Relaxed surfaces of RuZn6 (Fm-3m)

Miller indices refer to the conventional cell with roughly a = 7.4 Å. A slab's termination, or an adsorbate's site, needn't be the most stable one. Unless it was free, the lattice is the bulk crystal's, which may come from another functional.

A (111) slab (2 Ru and 12 Zn atoms), relaxed in RPBE with the first 7 atoms held:
14
Lattice="5.41 0 0 -2.705 4.6852 0 0 0 21.0459" pbc="T T F"
Zn 0 1.551 5.872
Zn -1.362 3.91 5.872
Zn 1.362 3.91 5.872
Zn 1.352 0.781 8.169
Zn 4.057 0.781 8.169
Ru 0 3.123 8.169
Zn 2.705 3.123 8.169
Zn -1.335 2.353 10.4
Zn 1.335 2.353 10.4
Zn 0 4.665 10.4
Ru 2.705 1.562 12.384
Zn 0 1.539 12.755
Zn -1.372 3.916 12.755
Zn 1.372 3.916 12.755

A (111) slab with H added as an adsorbate (1 H, 2 Ru and 12 Zn atoms), relaxed in RPBE with the first 7 atoms held:
15
Lattice="5.41 0 0 -2.705 4.6852 0 0 0 21.0459" pbc="T T F"
Zn 0 1.551 5.872
Zn -1.362 3.91 5.872
Zn 1.362 3.91 5.872
Zn 1.352 0.781 8.169
Zn 4.057 0.781 8.169
Ru 0 3.123 8.169
Zn 2.705 3.123 8.169
Zn -1.338 2.351 10.393
Zn 1.339 2.35 10.393
Zn 0.001 4.668 10.393
Ru 2.707 1.56 12.442
Zn 0.001 1.537 12.777
Zn -1.373 3.916 12.778
Zn 1.375 3.915 12.777
H 2.713 1.557 14.078

A (111) slab with H added as an adsorbate (1 H, 2 Ru and 12 Zn atoms), relaxed in RPBE with the first 7 atoms held:
15
Lattice="5.41 0 0 -2.705 4.6852 0 0 0 21.0459" pbc="T T F"
Zn 0 1.54 5.812
Zn -1.371 3.915 5.812
Zn 1.371 3.915 5.812
Ru 2.705 1.562 6.172
Zn 2.705 0 8.169
Zn -1.352 2.343 8.169
Zn 1.352 2.343 8.169
Ru 0.038 3.146 10.325
Zn 4.114 0.826 10.379
Zn 2.772 3.15 10.379
Zn 1.399 0.807 10.608
Zn 1.35 3.903 12.505
Zn -0.08 1.548 12.821
Zn -1.404 3.841 12.821
H -0.956 2.571 13.958

A (111) slab with S added as an adsorbate (2 Ru, 1 S and 12 Zn atoms), relaxed in RPBE with the first 7 atoms held:
15
Lattice="5.41 0 0 -2.705 4.6852 0 0 0 21.0459" pbc="T T F"
Zn 0 1.54 5.812
Zn -1.371 3.915 5.812
Zn 1.371 3.915 5.812
Ru 2.705 1.562 6.172
Zn 2.705 0 8.169
Zn -1.352 2.343 8.169
Zn 1.352 2.343 8.169
Zn 1.351 0.779 10.441
Zn 4.059 0.779 10.441
Ru 0 3.123 10.353
Zn 2.705 3.125 10.441
Zn 0 1.525 12.694
Zn -1.385 3.923 12.696
Zn 1.385 3.923 12.696
S 0 3.122 14.398

A (111) slab with S added as an adsorbate (2 Ru, 1 S and 12 Zn atoms), relaxed in RPBE with the first 7 atoms held:
15
Lattice="5.41 0 0 -2.705 4.6852 0 0 0 21.0459" pbc="T T F"
Zn 0 1.54 5.812
Zn -1.371 3.915 5.812
Zn 1.371 3.915 5.812
Ru 2.705 1.562 6.172
Zn 2.705 0 8.169
Zn -1.352 2.343 8.169
Zn 1.352 2.343 8.169
Zn 1.359 0.785 10.395
Zn 4.051 0.785 10.395
Zn 2.706 3.116 10.395
Ru 0 3.124 10.487
Zn 0.001 1.645 12.606
Zn -1.28 3.863 12.606
Zn 1.282 3.863 12.604
S 5.409 0 14.206
